Relaxed structures from a DFT study of the etch step (*N)3Si(NH2) + HF(g) + HF(g) → (*N)3SiF + HF(g) + NH3(g) (HF replacing NH2, with a second HF as the proton's relay) on β-Si3N4(10-10) with 4.5 NH2 and 4.5 NH per nm²

They can include metastable forms, forms that only their symmetry keeps from distorting, and reference structures, such as a clean host or a free molecule. Many lattices were held, and may come from another functional. Learned potentials proposed many of the starting structures, and made any amorphous part.

A slab (2 F, 32 H, 54 N and 36 Si atoms), relaxed in r2SCAN+rVV10 with the first 48 atoms held:
124
Lattice="11.5584 0 0 -1.5723 11.451 0 0 0 25" pbc="T T F"
H 10.957 0.417 6
H 8.768 2.325 6
H 6.58 4.234 6
H 4.391 6.142 6
H 2.203 8.051 6
H 0.014 9.96 6
H 4.838 0.961 7.159
H 2.649 2.869 7.159
H 0.461 4.778 7.159
H 9.831 6.686 7.159
H 7.642 8.595 7.159
H 5.454 10.504 7.159
Si 10.872 0.317 7.477
Si 8.683 2.225 7.477
Si 6.495 4.134 7.477
Si 4.306 6.042 7.477
Si 2.118 7.951 7.477
Si -0.071 9.859 7.477
N 5.232 0.477 7.955
N 9.247 0.663 7.975
N 3.044 2.386 7.955
N 7.058 2.571 7.975
N 0.855 4.294 7.955
N 4.87 4.48 7.975
N 10.225 6.203 7.955
N 2.681 6.388 7.975
N 8.037 8.111 7.955
N 0.493 8.297 7.975
N 5.848 10.02 7.955
N 9.863 10.205 7.975
N 0.355 1.511 8.179
N 9.725 3.42 8.179
N 7.536 5.328 8.179
N 5.348 7.237 8.179
N 3.159 9.145 8.179
N 0.971 11.054 8.179
Si 1.998 1.187 8.629
Si -0.191 3.095 8.629
Si 9.18 5.003 8.629
Si 6.991 6.912 8.629
Si 4.803 8.82 8.629
Si 2.614 10.729 8.629
Si 6.138 1.516 8.997
Si 3.95 3.425 8.997
Si 1.761 5.333 8.997
Si -0.427 7.242 8.997
Si 8.943 9.15 8.997
Si 6.754 11.059 8.997
N 7.252 0.602 9.946
N 5.064 2.511 9.946
N 2.874 4.411 9.94
N 0.684 6.319 9.94
N 10.055 8.235 9.949
N 7.873 10.147 9.949
N 2.129 1.278 10.358
N -0.066 3.187 10.352
N 9.289 5.082 10.35
N 7.109 6.996 10.359
N 4.929 8.906 10.361
N 2.743 10.814 10.362
Si 3.263 0.381 11.305
Si 1.062 2.281 11.304
Si 10.42 4.172 11.305
Si 8.234 6.076 11.312
Si 6.049 7.986 11.316
Si 3.877 9.908 11.31
Si 7.384 0.746 11.673
Si 5.199 2.658 11.674
Si 3.012 4.554 11.661
Si 0.809 6.433 11.664
Si 10.166 8.347 11.677
Si 7.993 10.278 11.676
N 9.018 0.406 12.146
N 4.646 4.238 12.137
N 2.457 6.135 12.103
N 0.263 8.027 12.123
N 6.829 2.318 12.152
N 9.634 9.937 12.167
N 4.172 1.432 12.306
N 1.985 3.339 12.275
N -0.232 5.243 12.272
N 9.13 7.15 12.307
N 6.95 9.069 12.308
N 4.775 10.976 12.313
N 0.168 1.239 12.366
N 9.529 3.136 12.366
N 7.34 5.046 12.376
N 5.154 6.97 12.402
N 2.977 8.868 12.391
N 0.789 10.779 12.373
Si 1.337 9.197 12.737
Si 3.513 7.268 12.848
Si -0.854 11.122 12.821
Si 10.092 1.572 12.851
Si 7.908 3.479 12.864
Si 5.72 5.386 12.866
H 4.554 0.975 13.125
H 5.178 10.504 13.114
H 2.095 3.087 13.247
H 9.342 6.789 13.237
H 7.296 8.629 13.152
H -0.334 5.171 13.278
N 3.326 6.982 14.526
N 1.119 9.006 14.543
N 10.054 1.305 14.559
N 7.886 3.231 14.569
N 5.677 5.129 14.571
N -0.843 10.919 14.561
H 0.854 8 14.806
H 0.307 9.636 14.799
H 9.143 1.577 14.93
F 9.874 5.848 14.931
H 2.435 6.637 14.879
H 9.772 10.997 14.938
H 1.262 0.212 15.007
H 6.966 3.407 14.964
H 8.549 3.843 15.043
H 4.788 5.394 14.982
H 10.742 1.862 15.058
H 6.429 5.579 15.083
H -0.716 6.178 15.068
F 0.52 6.566 15.116
H 1.941 9.27 15.078
H 3.858 7.479 15.224

A slab (2 F, 32 H, 54 N and 36 Si atoms), relaxed in r2SCAN+rVV10 with the first 48 atoms held:
124
Lattice="11.5584 0 0 -1.5723 11.451 0 0 0 25" pbc="T T F"
H 10.957 0.417 6
H 8.768 2.325 6
H 6.58 4.234 6
H 4.391 6.142 6
H 2.203 8.051 6
H 0.014 9.96 6
H 4.838 0.961 7.159
H 2.649 2.869 7.159
H 0.461 4.778 7.159
H 9.831 6.686 7.159
H 7.642 8.595 7.159
H 5.454 10.504 7.159
Si 10.872 0.317 7.477
Si 8.683 2.225 7.477
Si 6.495 4.134 7.477
Si 4.306 6.042 7.477
Si 2.118 7.951 7.477
Si -0.071 9.859 7.477
N 5.232 0.477 7.955
N 9.247 0.663 7.975
N 3.044 2.386 7.955
N 7.058 2.571 7.975
N 0.855 4.294 7.955
N 4.87 4.48 7.975
N 10.225 6.203 7.955
N 2.681 6.388 7.975
N 8.037 8.111 7.955
N 0.493 8.297 7.975
N 5.848 10.02 7.955
N 9.863 10.205 7.975
N 0.355 1.511 8.179
N 9.725 3.42 8.179
N 7.536 5.328 8.179
N 5.348 7.237 8.179
N 3.159 9.145 8.179
N 0.971 11.054 8.179
Si 1.998 1.187 8.629
Si -0.191 3.095 8.629
Si 9.18 5.003 8.629
Si 6.991 6.912 8.629
Si 4.803 8.82 8.629
Si 2.614 10.729 8.629
Si 6.138 1.516 8.997
Si 3.95 3.425 8.997
Si 1.761 5.333 8.997
Si -0.427 7.242 8.997
Si 8.943 9.15 8.997
Si 6.754 11.059 8.997
N 7.255 0.603 9.946
N 5.063 2.51 9.944
N 2.875 4.414 9.941
N 0.686 6.32 9.939
N 10.054 8.23 9.939
N 7.867 10.145 9.945
N 2.126 1.27 10.363
N -0.061 3.191 10.357
N 9.302 5.093 10.353
N 7.111 6.997 10.356
N 4.927 8.907 10.363
N 2.736 10.809 10.367
Si 3.261 0.373 11.318
Si 1.072 2.288 11.307
Si 10.438 4.194 11.31
Si 8.247 6.09 11.31
Si 6.06 7.996 11.314
Si 3.872 9.905 11.319
Si 7.386 0.748 11.67
Si 5.2 2.661 11.668
Si 3.018 4.567 11.662
Si 0.823 6.464 11.66
Si 10.188 8.371 11.658
Si 8.002 10.284 11.666
N 9.027 0.415 12.15
N 6.837 2.329 12.134
N 4.656 4.244 12.133
N 2.47 6.15 12.109
N 0.281 8.059 12.097
N 9.651 9.965 12.11
N 4.171 1.441 12.302
N 1.99 3.35 12.28
N -0.215 5.267 12.277
N 9.145 7.177 12.279
N 6.959 9.082 12.304
N 4.776 10.985 12.307
N 0.178 1.253 12.385
N 9.544 3.159 12.379
N 7.36 5.062 12.388
N 5.174 6.975 12.4
N 2.988 8.878 12.421
N 0.799 10.789 12.417
Si 10.098 1.588 12.838
Si 1.343 9.197 12.819
Si -0.848 11.124 12.811
Si 7.911 3.483 12.851
Si 5.731 5.392 12.861
Si 3.535 7.28 12.853
H 5.132 10.543 13.145
H 4.513 1.014 13.154
H 2.163 3.047 13.229
H 7.253 8.697 13.194
H -0.224 5.167 13.284
H 9.194 7.02 13.278
N 3.436 6.96 14.536
N 10.063 1.353 14.562
N 7.852 3.197 14.556
N 5.692 5.109 14.566
N 1.178 8.89 14.553
N -1.021 10.881 14.552
H 0.789 7.445 14.803
H 9.683 11.398 14.833
H 9.123 1.498 14.925
H 6.934 3.425 14.932
H 2.553 6.656 14.93
H 9.935 9.45 14.85
H 10.662 2.017 15.047
H 4.794 5.374 14.959
F 0.61 6.463 14.972
F 9.522 8.562 14.981
H 0.364 9.338 14.963
H 8.54 3.724 15.085
H 6.418 5.601 15.079
H 1.996 9.124 15.103
H -0.258 11.282 15.09
H 3.991 7.49 15.193

A slab (2 F, 32 H, 54 N and 36 Si atoms), relaxed in r2SCAN+rVV10 with the first 48 atoms held:
124
Lattice="11.5584 0 0 -1.5723 11.451 0 0 0 25" pbc="T T F"
H 10.957 0.417 6
H 8.768 2.325 6
H 6.58 4.234 6
H 4.391 6.142 6
H 2.203 8.051 6
H 0.014 9.96 6
H 4.838 0.961 7.159
H 2.649 2.869 7.159
H 0.461 4.778 7.159
H 9.831 6.686 7.159
H 7.642 8.595 7.159
H 5.454 10.504 7.159
Si 10.872 0.317 7.477
Si 8.683 2.225 7.477
Si 6.495 4.134 7.477
Si 4.306 6.042 7.477
Si 2.118 7.951 7.477
Si -0.071 9.859 7.477
N 5.232 0.477 7.955
N 9.247 0.663 7.975
N 3.044 2.386 7.955
N 7.058 2.571 7.975
N 0.855 4.294 7.955
N 4.87 4.48 7.975
N 10.225 6.203 7.955
N 2.681 6.388 7.975
N 8.037 8.111 7.955
N 0.493 8.297 7.975
N 5.848 10.02 7.955
N 9.863 10.205 7.975
N 0.355 1.511 8.179
N 9.725 3.42 8.179
N 7.536 5.328 8.179
N 5.348 7.237 8.179
N 3.159 9.145 8.179
N 0.971 11.054 8.179
Si 1.998 1.187 8.629
Si -0.191 3.095 8.629
Si 9.18 5.003 8.629
Si 6.991 6.912 8.629
Si 4.803 8.82 8.629
Si 2.614 10.729 8.629
Si 6.138 1.516 8.997
Si 3.95 3.425 8.997
Si 1.761 5.333 8.997
Si -0.427 7.242 8.997
Si 8.943 9.15 8.997
Si 6.754 11.059 8.997
N 7.258 0.606 9.949
N 5.063 2.509 9.944
N 2.874 4.412 9.939
N 0.684 6.32 9.942
N 10.059 8.228 9.937
N 7.866 10.145 9.946
N 2.12 1.279 10.358
N -0.068 3.182 10.363
N 9.292 5.085 10.355
N 7.1 6.99 10.358
N 4.933 8.91 10.36
N 2.745 10.821 10.362
Si 3.259 0.386 11.304
Si 1.064 2.279 11.319
Si 10.427 4.185 11.316
Si 8.238 6.084 11.313
Si 6.055 7.994 11.317
Si 3.887 9.921 11.306
Si 7.397 0.755 11.676
Si 5.204 2.663 11.668
Si 3.014 4.559 11.658
Si 0.817 6.453 11.664
Si 10.18 8.362 11.657
Si 8.004 10.285 11.669
N 6.839 2.333 12.135
N 4.652 4.245 12.131
N 2.465 6.145 12.094
N 0.281 8.051 12.122
N 9.652 9.952 12.095
N 9.036 0.416 12.167
N 4.171 1.444 12.294
N 1.987 3.346 12.284
N -0.223 5.262 12.281
N 9.139 7.17 12.273
N 6.954 9.082 12.303
N 4.784 10.99 12.309
N 0.189 1.25 12.426
N 9.539 3.156 12.391
N 7.349 5.066 12.401
N 5.16 6.983 12.415
N 2.989 8.881 12.384
N 0.783 10.796 12.37
Si 1.351 9.227 12.73
Si 3.514 7.281 12.843
Si -0.867 11.108 12.843
Si 10.103 1.588 12.879
Si 7.908 3.486 12.865
Si 5.718 5.394 12.868
H 5.16 10.531 13.13
H 4.466 1.046 13.176
H 2.181 3.025 13.222
H 7.242 8.692 13.192
H -0.262 5.189 13.291
H 9.196 7.03 13.279
N 3.301 6.989 14.521
N 10.09 1.396 14.598
N 7.832 3.208 14.568
N 5.642 5.122 14.573
N 1.226 9.139 14.558
N -0.956 10.782 14.557
H 10.052 9.94 14.74
H 0.495 9.847 14.85
H 6.914 3.441 14.939
H 2.394 6.675 14.856
H 0.921 8.169 14.857
H 9.158 1.524 14.984
H 4.728 5.349 14.952
F 0.389 6.71 15.031
H -0.761 7.237 15.022
F 9.898 7.774 14.965
H 2.116 9.35 15
H 0.139 0.076 15.058
H 10.688 2.077 15.058
H 8.522 3.729 15.1
H 6.343 5.626 15.107
H 3.832 7.474 15.23

A slab (2 F, 32 H, 54 N and 36 Si atoms), relaxed in r2SCAN+rVV10 with the first 48 atoms held:
124
Lattice="11.5584 0 0 -1.5723 11.451 0 0 0 25" pbc="T T F"
H 10.957 0.417 6
H 8.768 2.325 6
H 6.58 4.234 6
H 4.391 6.142 6
H 2.203 8.051 6
H 0.014 9.96 6
H 4.838 0.961 7.159
H 2.649 2.869 7.159
H 0.461 4.778 7.159
H 9.831 6.686 7.159
H 7.642 8.595 7.159
H 5.454 10.504 7.159
Si 10.872 0.317 7.477
Si 8.683 2.225 7.477
Si 6.495 4.134 7.477
Si 4.306 6.042 7.477
Si 2.118 7.951 7.477
Si -0.071 9.859 7.477
N 5.232 0.477 7.955
N 9.247 0.663 7.975
N 3.044 2.386 7.955
N 7.058 2.571 7.975
N 0.855 4.294 7.955
N 4.87 4.48 7.975
N 10.225 6.203 7.955
N 2.681 6.388 7.975
N 8.037 8.111 7.955
N 0.493 8.297 7.975
N 5.848 10.02 7.955
N 9.863 10.205 7.975
N 0.355 1.511 8.179
N 9.725 3.42 8.179
N 7.536 5.328 8.179
N 5.348 7.237 8.179
N 3.159 9.145 8.179
N 0.971 11.054 8.179
Si 1.998 1.187 8.629
Si -0.191 3.095 8.629
Si 9.18 5.003 8.629
Si 6.991 6.912 8.629
Si 4.803 8.82 8.629
Si 2.614 10.729 8.629
Si 6.138 1.516 8.997
Si 3.95 3.425 8.997
Si 1.761 5.333 8.997
Si -0.427 7.242 8.997
Si 8.943 9.15 8.997
Si 6.754 11.059 8.997
N 7.253 0.604 9.942
N 5.061 2.508 9.946
N 2.874 4.414 9.945
N 0.684 6.32 9.943
N 10.057 8.234 9.947
N 7.872 10.144 9.947
N 2.121 1.271 10.355
N -0.071 3.176 10.357
N 9.295 5.079 10.356
N 7.114 6.994 10.359
N 4.937 8.912 10.356
N 2.747 10.824 10.358
Si 3.252 0.371 11.303
Si 1.048 2.258 11.311
Si 10.415 4.158 11.31
Si 8.232 6.07 11.312
Si 6.046 7.983 11.311
Si 3.876 9.911 11.3
Si 7.374 0.735 11.67
Si 5.193 2.65 11.672
Si 3.001 4.537 11.671
Si 0.806 6.43 11.665
Si 10.169 8.365 11.673
Si 8.004 10.278 11.674
N 9.008 0.4 12.139
N 6.824 2.312 12.136
N 2.441 6.111 12.137
N 0.257 8.017 12.136
N 4.639 4.224 12.151
N 9.641 9.946 12.16
N 4.167 1.424 12.291
N 1.962 3.326 12.291
N -0.247 5.242 12.285
N 9.129 7.156 12.301
N 2.962 8.855 12.339
N 6.949 9.068 12.303
N 4.786 10.953 12.329
N 0.153 1.219 12.368
N 9.527 3.13 12.385
N 7.339 5.041 12.383
N 5.137 6.959 12.374
N 0.782 10.768 12.358
Si 1.337 9.202 12.711
Si 3.501 7.277 12.845
Si 10.087 1.552 12.854
Si 7.897 3.463 12.857
Si 5.711 5.388 12.866
Si -0.843 11.122 12.886
H 5.343 10.379 12.961
H 4.399 1.068 13.209
H 2.184 2.973 13.213
H 9.419 6.77 13.192
H 7.271 8.646 13.167
H -0.109 4.983 13.253
F 1.215 9.036 14.349
N 3.352 7.072 14.542
H 3.876 10.504 14.499
N 10.055 1.27 14.552
N 7.828 3.19 14.56
N 5.665 5.18 14.579
N -0.772 11.051 14.591
H 0.417 7.625 14.827
H 2.468 6.718 14.884
H 9.157 1.491 14.972
H 6.916 3.417 14.952
H 4.802 5.562 14.966
H -0.119 10.423 15.03
H 10.793 1.727 15.076
H 8.534 3.685 15.095
H 6.436 5.637 15.054
F 0.111 6.778 15.093
H 3.66 7.863 15.108
H 9.913 11.124 15.094
N 3.886 10.119 15.443
H 2.935 10.194 15.79
H 4.452 10.749 16.003

A slab (2 F, 32 H, 54 N and 36 Si atoms), relaxed in r2SCAN+rVV10 with the first 48 atoms held:
124
Lattice="11.5584 0 0 -1.5723 11.451 0 0 0 25" pbc="T T F"
H 10.957 0.417 6
H 8.768 2.325 6
H 6.58 4.234 6
H 4.391 6.142 6
H 2.203 8.051 6
H 0.014 9.96 6
H 4.838 0.961 7.159
H 2.649 2.869 7.159
H 0.461 4.778 7.159
H 9.831 6.686 7.159
H 7.642 8.595 7.159
H 5.454 10.504 7.159
Si 10.872 0.317 7.477
Si 8.683 2.225 7.477
Si 6.495 4.134 7.477
Si 4.306 6.042 7.477
Si 2.118 7.951 7.477
Si -0.071 9.859 7.477
N 5.232 0.477 7.955
N 9.247 0.663 7.975
N 3.044 2.386 7.955
N 7.058 2.571 7.975
N 0.855 4.294 7.955
N 4.87 4.48 7.975
N 10.225 6.203 7.955
N 2.681 6.388 7.975
N 8.037 8.111 7.955
N 0.493 8.297 7.975
N 5.848 10.02 7.955
N 9.863 10.205 7.975
N 0.355 1.511 8.179
N 9.725 3.42 8.179
N 7.536 5.328 8.179
N 5.348 7.237 8.179
N 3.159 9.145 8.179
N 0.971 11.054 8.179
Si 1.998 1.187 8.629
Si -0.191 3.095 8.629
Si 9.18 5.003 8.629
Si 6.991 6.912 8.629
Si 4.803 8.82 8.629
Si 2.614 10.729 8.629
Si 6.138 1.516 8.997
Si 3.95 3.425 8.997
Si 1.761 5.333 8.997
Si -0.427 7.242 8.997
Si 8.943 9.15 8.997
Si 6.754 11.059 8.997
N 7.257 0.605 9.949
N 5.063 2.508 9.944
N 2.873 4.411 9.94
N 0.687 6.32 9.937
N 10.055 8.228 9.939
N 7.869 10.147 9.946
N 2.121 1.284 10.357
N -0.078 3.172 10.358
N 9.291 5.088 10.358
N 7.109 6.996 10.364
N 4.934 8.911 10.361
N 2.745 10.825 10.359
Si 3.257 0.387 11.303
Si 1.058 2.277 11.317
Si 10.427 4.182 11.312
Si 8.245 6.091 11.323
Si 6.061 8.002 11.319
Si 3.886 9.925 11.305
Si 7.398 0.756 11.676
Si 5.204 2.658 11.666
Si 3.009 4.557 11.658
Si 0.817 6.446 11.657
Si 10.184 8.368 11.659
Si 8.012 10.29 11.671
N 6.84 2.336 12.138
N 4.649 4.242 12.124
N 2.467 6.144 12.109
N 0.286 8.046 12.098
N 9.659 9.958 12.108
N 9.036 0.419 12.164
N 4.17 1.445 12.289
N 1.974 3.354 12.277
N -0.225 5.258 12.275
N 9.147 7.174 12.297
N 6.964 9.084 12.304
N 4.786 10.99 12.303
N 0.184 1.254 12.424
N 9.536 3.158 12.389
N 7.348 5.074 12.412
N 5.165 6.986 12.422
N 2.983 8.884 12.375
N 0.781 10.794 12.362
Si 1.341 9.228 12.717
Si 3.517 7.294 12.838
Si 10.101 1.591 12.875
Si 7.909 3.489 12.869
Si 5.71 5.391 12.853
Si -0.857 11.12 12.867
H 4.395 1.094 13.21
H 7.283 8.67 13.172
H 5.114 10.564 13.161
H 2.006 3.158 13.268
H -0.129 5.081 13.271
H 9.363 6.906 13.253
N 3.26 7.148 14.547
N 1.196 9.072 14.537
N 10.077 1.395 14.594
N 7.844 3.214 14.572
N 5.59 5.082 14.552
N -0.917 10.9 14.585
H 0.348 8.47 14.776
H -1.193 9.954 14.847
H 4.656 5 14.929
H 2.571 6.467 14.862
H 2.038 8.566 14.876
H 11.481 0.054 14.965
H 9.144 1.526 14.977
H 6.934 3.463 14.951
F 0.625 5.814 14.997
H -0.107 6.582 15.011
F -0.88 7.557 14.959
H 1.045 9.98 14.981
H 10.684 2.061 15.065
H 8.55 3.719 15.098
H 6.162 5.641 15.174
H 4.042 7.221 15.18

A slab (1 F, 28 H, 53 N and 36 Si atoms), relaxed in r2SCAN+rVV10 with the first 48 atoms held:
118
Lattice="11.5584 0 0 -1.5723 11.451 0 0 0 25" pbc="T T F"
H 10.956 0.417 6
H 8.768 2.326 6
H 6.58 4.234 6
H 4.391 6.142 6
H 2.203 8.051 6
H 0.014 9.96 6
H 4.838 0.961 7.159
H 2.649 2.87 7.159
H 0.461 4.778 7.159
H 9.831 6.686 7.159
H 7.642 8.595 7.159
H 5.454 10.504 7.159
Si 10.872 0.317 7.477
Si 8.683 2.225 7.477
Si 6.495 4.134 7.477
Si 4.306 6.042 7.477
Si 2.118 7.951 7.477
Si -0.071 9.859 7.477
N 5.232 0.477 7.956
N 9.247 0.663 7.975
N 3.044 2.386 7.956
N 7.058 2.571 7.975
N 0.855 4.294 7.956
N 4.87 4.48 7.975
N 10.225 6.203 7.956
N 2.681 6.388 7.975
N 8.037 8.111 7.956
N 0.493 8.297 7.975
N 5.848 10.02 7.956
N 9.863 10.205 7.975
N 0.355 1.511 8.179
N 9.725 3.42 8.179
N 7.536 5.328 8.179
N 5.348 7.237 8.179
N 3.159 9.145 8.179
N 0.971 11.054 8.179
Si 1.998 1.186 8.629
Si -0.19 3.095 8.629
Si 9.18 5.004 8.629
Si 6.991 6.912 8.629
Si 4.802 8.82 8.629
Si 2.614 10.729 8.629
Si 6.138 1.516 8.997
Si 3.95 3.425 8.997
Si 1.761 5.333 8.997
Si -0.427 7.242 8.997
Si 8.943 9.15 8.997
Si 6.754 11.059 8.997
N 7.249 0.599 9.945
N 5.061 2.508 9.946
N 2.873 4.415 9.945
N 0.685 6.324 9.943
N 10.058 8.236 9.947
N 7.87 10.143 9.947
N 2.123 1.27 10.355
N -0.068 3.174 10.358
N 9.303 5.084 10.359
N 7.113 6.99 10.36
N 4.937 8.906 10.354
N 2.746 10.819 10.354
Si 3.245 0.356 11.302
Si 1.045 2.247 11.31
Si 10.413 4.153 11.31
Si 8.229 6.068 11.311
Si 6.046 7.982 11.311
Si 3.868 9.898 11.297
Si 7.371 0.726 11.673
Si 5.183 2.635 11.674
Si 2.992 4.53 11.672
Si 0.797 6.431 11.666
Si 10.167 8.362 11.676
Si 7.994 10.269 11.678
N 9.001 0.391 12.144
N 6.814 2.301 12.146
N 2.429 6.103 12.145
N 0.249 8.008 12.149
N 4.626 4.211 12.151
N 9.63 9.937 12.162
N 4.137 1.426 12.301
N 1.944 3.325 12.307
N -0.243 5.228 12.312
N 9.137 7.14 12.307
N 2.955 8.839 12.326
N 6.954 9.05 12.306
N 0.773 10.75 12.343
N 4.758 10.962 12.304
N 0.15 1.206 12.359
N 9.521 3.115 12.37
N 7.334 5.03 12.374
N 5.138 6.946 12.374
Si 1.333 9.192 12.745
Si 3.503 7.27 12.825
Si 10.086 1.541 12.85
Si 7.895 3.453 12.851
Si 5.705 5.37 12.854
Si -0.845 11.108 12.881
H 0.164 4.746 13.106
H 9.515 6.682 13.128
H 7.318 8.601 13.138
H 4.431 1.023 13.182
H 2.288 2.883 13.152
H 5.102 10.529 13.152
F 1.273 9.052 14.357
N 10.066 1.268 14.548
N 3.377 7.046 14.536
N 7.847 3.192 14.558
N 5.651 5.137 14.565
N -0.764 11.031 14.586
H 2.427 7.038 14.886
H 9.18 1.505 14.983
H 6.941 3.425 14.957
H 4.754 5.424 14.951
H -0.109 10.387 15.002
H 10.829 1.686 15.067
H 8.563 3.686 15.08
H 6.379 5.632 15.068
H 3.902 7.707 15.098
H 9.92 11.074 15.09

A slab (1 F, 28 H, 53 N and 36 Si atoms), relaxed in r2SCAN+rVV10 with the first 48 atoms held:
118
Lattice="11.5584 0 0 -1.5723 11.451 0 0 0 25" pbc="T T F"
H 10.957 0.417 6
H 8.768 2.325 6
H 6.58 4.234 6
H 4.391 6.142 6
H 2.203 8.051 6
H 0.014 9.96 6
H 4.838 0.961 7.159
H 2.649 2.869 7.159
H 0.461 4.778 7.159
H 9.831 6.686 7.159
H 7.642 8.595 7.159
H 5.454 10.504 7.159
Si 10.872 0.317 7.477
Si 8.683 2.225 7.477
Si 6.495 4.134 7.477
Si 4.306 6.042 7.477
Si 2.118 7.951 7.477
Si -0.071 9.859 7.477
N 5.232 0.477 7.955
N 9.247 0.663 7.975
N 3.044 2.386 7.955
N 7.058 2.571 7.975
N 0.855 4.294 7.955
N 4.87 4.48 7.975
N 10.225 6.203 7.955
N 2.681 6.388 7.975
N 8.037 8.111 7.955
N 0.493 8.297 7.975
N 5.848 10.02 7.955
N 9.863 10.205 7.975
N 0.355 1.511 8.179
N 9.725 3.42 8.179
N 7.536 5.328 8.179
N 5.348 7.237 8.179
N 3.159 9.145 8.179
N 0.971 11.054 8.179
Si 1.998 1.187 8.629
Si -0.191 3.095 8.629
Si 9.18 5.003 8.629
Si 6.991 6.912 8.629
Si 4.803 8.82 8.629
Si 2.614 10.729 8.629
Si 6.138 1.516 8.997
Si 3.95 3.425 8.997
Si 1.761 5.333 8.997
Si -0.427 7.242 8.997
Si 8.943 9.15 8.997
Si 6.754 11.059 8.997
N 7.248 0.598 9.945
N 5.061 2.508 9.946
N 2.873 4.415 9.945
N 0.685 6.324 9.943
N 10.058 8.236 9.948
N 7.87 10.143 9.947
N 2.124 1.271 10.355
N -0.068 3.175 10.358
N 9.303 5.084 10.359
N 7.113 6.99 10.36
N 4.936 8.906 10.354
N 2.745 10.818 10.354
Si 3.245 0.355 11.302
Si 1.044 2.247 11.309
Si 10.412 4.153 11.31
Si 8.228 6.067 11.311
Si 6.045 7.982 11.311
Si 3.868 9.898 11.297
Si 7.371 0.726 11.672
Si 5.183 2.635 11.673
Si 2.992 4.529 11.672
Si 0.796 6.43 11.666
Si 10.167 8.362 11.677
Si 7.993 10.269 11.678
N 9.001 0.391 12.144
N 6.814 2.301 12.144
N 2.428 6.101 12.143
N 0.249 8.007 12.15
N 4.626 4.211 12.151
N 9.629 9.936 12.163
N 4.137 1.426 12.301
N 1.944 3.323 12.308
N -0.244 5.226 12.313
N 9.136 7.14 12.307
N 2.956 8.839 12.328
N 6.952 9.05 12.306
N 0.772 10.749 12.341
N 4.758 10.963 12.302
N 0.148 1.204 12.357
N 9.521 3.114 12.369
N 7.334 5.03 12.374
N 5.136 6.946 12.373
Si 1.333 9.192 12.745
Si 10.085 1.54 12.849
Si 7.894 3.452 12.85
Si 3.501 7.268 12.824
Si 5.705 5.37 12.854
Si -0.845 11.107 12.88
H 2.293 2.877 13.148
H 0.169 4.74 13.101
H 9.511 6.684 13.131
H 7.314 8.603 13.139
H 4.439 1.018 13.177
H 5.095 10.537 13.156
F 1.274 9.057 14.357
N 10.067 1.266 14.547
N 3.367 7.039 14.533
N 7.842 3.186 14.555
N 5.654 5.144 14.566
N -0.761 11.035 14.585
H 2.414 6.987 14.872
H 9.183 1.502 14.984
H 6.934 3.412 14.953
H 4.764 5.449 14.956
H -0.102 10.394 15.001
H 10.833 1.681 15.065
H 8.553 3.681 15.082
H 6.396 5.627 15.062
H 3.857 7.715 15.108
H 9.924 11.076 15.091
